Relaxed structures from a DFT study of W on Si's site in SiC (P63mc); 4H polytype, on the quasi-cubic site of Si

They can include metastable forms, forms that only their symmetry keeps from distorting, and reference structures, such as a clean host or a free molecule. Many lattices were held, and may come from another functional. Learned potentials proposed many of the starting structures, and made any amorphous part.

A supercell with the defect (80 C, 79 Si and 1 W atoms, net moment 2 μB), relaxed in HSE06:
160
Lattice="-6.1558 10.6622 0 7.6948 -2.6655 -10.0772 -12.3116 -5.3311 0" pbc="T T T"
Si -0.048 -5.329 -10.075
Si 1.518 -2.632 -10.073
Si 4.645 -2.628 -10.075
Si -4.638 2.622 -10.075
Si -1.518 2.629 -10.073
Si 0.048 5.336 -10.074
C -6.156 -5.326 -8.185
C -3.082 -5.33 -8.186
C -7.695 -2.667 -8.185
C -4.617 -2.664 -8.186
C -1.539 -2.665 -8.188
C 1.538 -2.66 -8.186
C 4.62 -2.66 -8.186
C -9.23 0 -8.187
C -6.156 -0.003 -8.185
C -3.077 0.001 -8.187
C 0.002 0.002 -8.186
C 3.077 0 -8.189
C -10.772 2.666 -8.189
C -7.696 2.665 -8.19
C -4.62 2.661 -8.188
C -1.535 2.663 -8.186
C 1.54 2.667 -8.188
C -6.162 5.331 -8.188
C 0.007 5.332 -8.185
C -3.077 5.332 -8.125
Si -4.62 -6.22 -7.558
Si -6.155 -3.551 -7.554
Si -3.081 -3.553 -7.556
Si 0.001 -3.555 -7.561
Si -7.695 -0.89 -7.557
Si -4.617 -0.89 -7.556
Si -1.538 -0.887 -7.56
Si 1.538 -0.886 -7.555
Si 4.616 -0.885 -7.558
Si -9.234 1.776 -7.559
Si -6.158 1.775 -7.559
Si -3.078 1.779 -7.56
Si 0.001 1.776 -7.555
Si 3.076 1.776 -7.56
Si -7.698 4.442 -7.56
Si 1.543 4.442 -7.555
Si 0 7.109 -7.558
Si -4.623 4.439 -7.548
Si -1.533 4.441 -7.548
Si -3.078 7.114 -7.548
C -7.699 -6.22 -5.665
C -9.239 -3.557 -5.666
C -6.155 -3.552 -5.655
C -3.08 -3.553 -5.657
C -10.772 -0.889 -5.66
C -7.697 -0.889 -5.663
C -4.617 -0.89 -5.656
C -1.539 -0.888 -5.665
C 1.537 -0.888 -5.66
C -12.313 1.777 -5.662
C -9.235 1.777 -5.663
C -6.158 1.778 -5.667
C -3.079 1.782 -5.667
C -0.001 1.776 -5.661
C -10.775 4.441 -5.664
C -7.695 4.441 -5.667
C -4.625 4.438 -5.654
C -1.532 4.44 -5.652
C -6.152 7.106 -5.667
C -3.078 7.115 -5.654
Si -6.161 -5.334 -5.046
Si -7.702 -2.667 -5.046
Si -4.616 -2.664 -5.023
Si -1.532 -2.666 -5.048
Si -12.309 0.001 -5.036
Si -9.233 0.001 -5.039
Si -6.158 0.006 -5.047
Si -3.076 0.008 -5.048
Si 0 0.001 -5.038
Si 3.076 0 -5.039
Si -13.851 2.667 -5.037
Si -10.773 2.666 -5.04
Si -7.694 2.666 -5.043
Si -4.619 2.666 -5.038
Si -1.538 2.667 -5.037
Si 1.537 2.666 -5.04
Si -9.23 5.328 -5.048
Si -6.157 5.33 -5.038
Si -3.078 5.332 -5.043
Si -4.615 7.998 -5.037
C -10.778 -2.667 -3.151
C -7.71 -2.671 -3.163
C -6.158 0.012 -3.164
C -3.074 0.015 -3.164
C -7.693 2.666 -3.154
C -12.322 5.32 -3.163
C -9.223 5.322 -3.165
C -3.078 5.329 -3.151
C -7.68 7.992 -3.164
C -9.235 -5.333 -3.149
C -4.616 -2.666 -3.099
C -12.31 0.001 -3.147
C -9.234 0 -3.148
C 0 0 -3.148
C -13.851 2.661 -3.149
C -10.772 2.665 -3.149
C -4.617 2.664 -3.149
C -1.539 2.668 -3.149
C -6.155 5.331 -3.149
C -4.613 7.995 -3.149
Si -10.772 -4.442 -2.52
Si -7.695 -4.444 -2.524
Si -12.314 -1.774 -2.519
Si -9.243 -1.777 -2.521
Si -6.195 -1.754 -2.543
Si -3.035 -1.753 -2.541
Si -13.852 0.886 -2.52
Si -10.772 0.889 -2.518
Si -7.696 0.894 -2.522
Si -4.615 0.888 -2.523
Si -1.534 0.897 -2.519
Si -12.314 3.546 -2.52
Si -9.229 3.55 -2.522
Si -15.386 3.552 -2.52
Si -6.155 3.554 -2.521
Si -3.078 3.554 -2.52
Si -10.772 6.173 -2.543
Si -7.693 6.22 -2.524
Si -4.614 6.219 -2.521
Si -6.145 8.885 -2.52
C -6.3 -1.694 -0.675
C -10.772 6.052 -0.676
C -9.083 8.971 -0.674
C -10.77 -4.44 -0.623
C -12.316 -1.769 -0.623
C -9.267 -1.776 -0.625
C -13.855 0.879 -0.622
C -10.775 0.889 -0.622
C -7.709 0.908 -0.626
C -4.615 0.889 -0.625
C -1.519 0.918 -0.623
C -12.324 3.524 -0.624
C -9.223 3.532 -0.626
C -15.378 3.552 -0.623
C -6.154 3.555 -0.624
C -3.08 3.554 -0.623
C -13.849 6.219 -0.625
C -7.692 6.221 -0.625
C -4.613 6.219 -0.623
C -6.119 8.888 -0.624
W -10.773 7.993 -0.122
Si -12.305 -5.328 -0.003
Si -13.848 -2.651 0
Si -10.79 -2.665 -0.001
Si -12.313 0.002 -0.001
Si -9.24 0.001 -0.002
Si -13.855 2.649 0
Si -16.911 2.664 -0.001
Si -10.772 2.66 -0.002
Si -7.692 2.666 0.001
Si -4.618 2.667 -0.003
Si -15.39 5.328 -0.003
Si -6.152 5.33 -0.002
Si -3.08 5.326 0
